Relaxed structures: Fm-3m GeTe(110) on I-42d CuGaTe2(110)

2 cells of GeTe(110) on 1 of CuGaTe2(110), with [1-12] along [1-11]; the film is strained by +1.0% and +0.7% in the plane and −0.4% along its normal. The learned potential PET-MAD placed the film on the substrate, for up to three pairs of terminations. DFT then relaxed up to 6 Å on each side of the interface, with the rest of the substrate held and the rest of the film rigid, and the same atoms of each slab alone.

The interface (11 Cu, 11 Ga, 22 Ge and 44 Te atoms), relaxed in r2SCAN+rVV10:
88
Lattice="7.338 0 0 -2.427 6.925 0 0 0 60.48" pbc="T T F"
Te 2.336 6.11 7.839
Te -0.088 2.702 8.122
Ga 6.858 0.208 8.784
Cu 2.103 3.822 8.813
Cu 1.431 6.836 10.134
Te 3.663 2.519 10.285
Ga 6.097 3.525 10.32
Te -1.1 6.148 10.378
Cu 0 0.014 12.428
Ga 2.457 3.441 12.433
Te 2.49 6.083 12.368
Te -0.034 2.576 12.483
Te -1.235 6.019 14.508
Ga 3.669 0 14.556
Te 3.704 2.637 14.605
Cu -1.214 3.462 14.556
Te 0.035 2.637 16.63
Ga 0 0 16.679
Cu 2.455 3.462 16.679
Te 2.434 6.019 16.728
Cu 3.669 0 18.801
Te 3.648 2.557 18.752
Ga -1.214 3.462 18.801
Te -1.178 6.099 18.85
Cu 0 0 20.924
Ga 2.455 3.462 20.924
Te 2.491 6.099 20.875
Te -0.021 2.557 20.972
Ga 3.669 0 23.046
Cu -1.214 3.462 23.046
Te -1.235 6.019 22.997
Te 3.704 2.637 23.095
Te 0.05 2.632 25.104
Cu 2.466 3.46 25.157
Te 2.432 6.012 25.215
Ga -2.423 6.913 25.177
Te 3.707 2.506 27.166
Ga -1.182 3.463 27.264
Cu 1.236 6.881 27.292
Te -1.203 6.098 27.361
Ga 2.549 3.497 29.274
Cu 7.212 -0.001 29.4
Te 0.02 2.604 29.435
Te 2.336 6.098 29.458
Ge 5.711 0.992 31.748
Te 3.439 2.697 31.676
Te -1.437 6.18 31.669
Ge 0.845 4.611 31.819
Ge 2.017 1.023 33.623
Ge 4.579 4.573 33.59
Te -0.256 2.723 33.716
Te 2.217 6.2 33.721
Ge 5.696 1.12 35.932
Te 3.433 2.725 35.89
Ge 0.806 4.515 35.895
Te -1.45 6.178 35.857
Ge 2.195 0.994 37.903
Te -0.246 2.725 37.903
Ge 4.651 4.456 37.903
Te 2.209 6.188 37.903
Ge 5.864 0.994 39.995
Te 3.423 2.725 39.995
Ge 0.982 4.456 39.995
Te -1.46 6.188 39.995
Ge 2.195 0.994 42.088
Te -0.246 2.725 42.088
Ge 4.651 4.456 42.088
Te 2.209 6.188 42.088
Ge 5.864 0.994 44.18
Te 3.423 2.725 44.18
Ge 0.982 4.456 44.18
Te -1.46 6.188 44.18
Ge 2.195 0.994 46.273
Te -0.246 2.725 46.273
Ge 4.651 4.456 46.273
Te 2.209 6.188 46.273
Ge 5.689 1.12 48.219
Ge 0.807 4.582 48.219
Te 3.47 2.692 48.294
Te -1.412 6.154 48.294
Te -0.188 2.685 50.525
Te 2.267 6.148 50.525
Ge 2.13 1.045 50.747
Ge 4.585 4.507 50.747
Ge 5.715 1.101 52.348
Ge 0.833 4.563 52.348
Te 3.497 2.672 52.615
Te -1.385 6.135 52.615

The strained slab of Fm-3m GeTe(110) alone (22 Ge and 22 Te atoms), relaxed in r2SCAN+rVV10:
44
Lattice="7.338 0 0 -2.427 6.925 0 0 0 34.56" pbc="T T F"
Te 3.432 2.712 6.821
Te -1.451 6.175 6.821
Ge 5.663 1.13 7.072
Ge 0.781 4.592 7.072
Ge 2.11 1.048 8.645
Ge 4.566 4.51 8.645
Te -0.246 2.718 8.876
Te 2.21 6.181 8.876
Te 3.415 2.724 11.092
Te -1.468 6.186 11.092
Ge 5.64 1.146 11.18
Ge 0.757 4.609 11.18
Ge 2.18 0.998 13.095
Te -0.262 2.729 13.095
Ge 4.635 4.46 13.095
Te 2.194 6.192 13.095
Ge 5.849 0.998 15.187
Te 3.407 2.729 15.187
Ge 0.966 4.46 15.187
Te -1.475 6.192 15.187
Ge 2.18 0.998 17.28
Te -0.262 2.729 17.28
Ge 4.635 4.46 17.28
Te 2.194 6.192 17.28
Ge 5.849 0.998 19.372
Te 3.407 2.729 19.372
Ge 0.966 4.46 19.372
Te -1.475 6.192 19.372
Ge 2.18 0.998 21.465
Te -0.262 2.729 21.465
Ge 4.635 4.46 21.465
Te 2.194 6.192 21.465
Ge 5.674 1.124 23.41
Ge 0.791 4.586 23.41
Te 3.455 2.696 23.486
Te -1.428 6.158 23.486
Te -0.204 2.689 25.716
Te 2.251 6.152 25.716
Ge 2.114 1.049 25.939
Ge 4.57 4.511 25.939
Ge 5.7 1.105 27.539
Ge 0.817 4.567 27.539
Te 3.482 2.676 27.807
Te -1.401 6.139 27.807
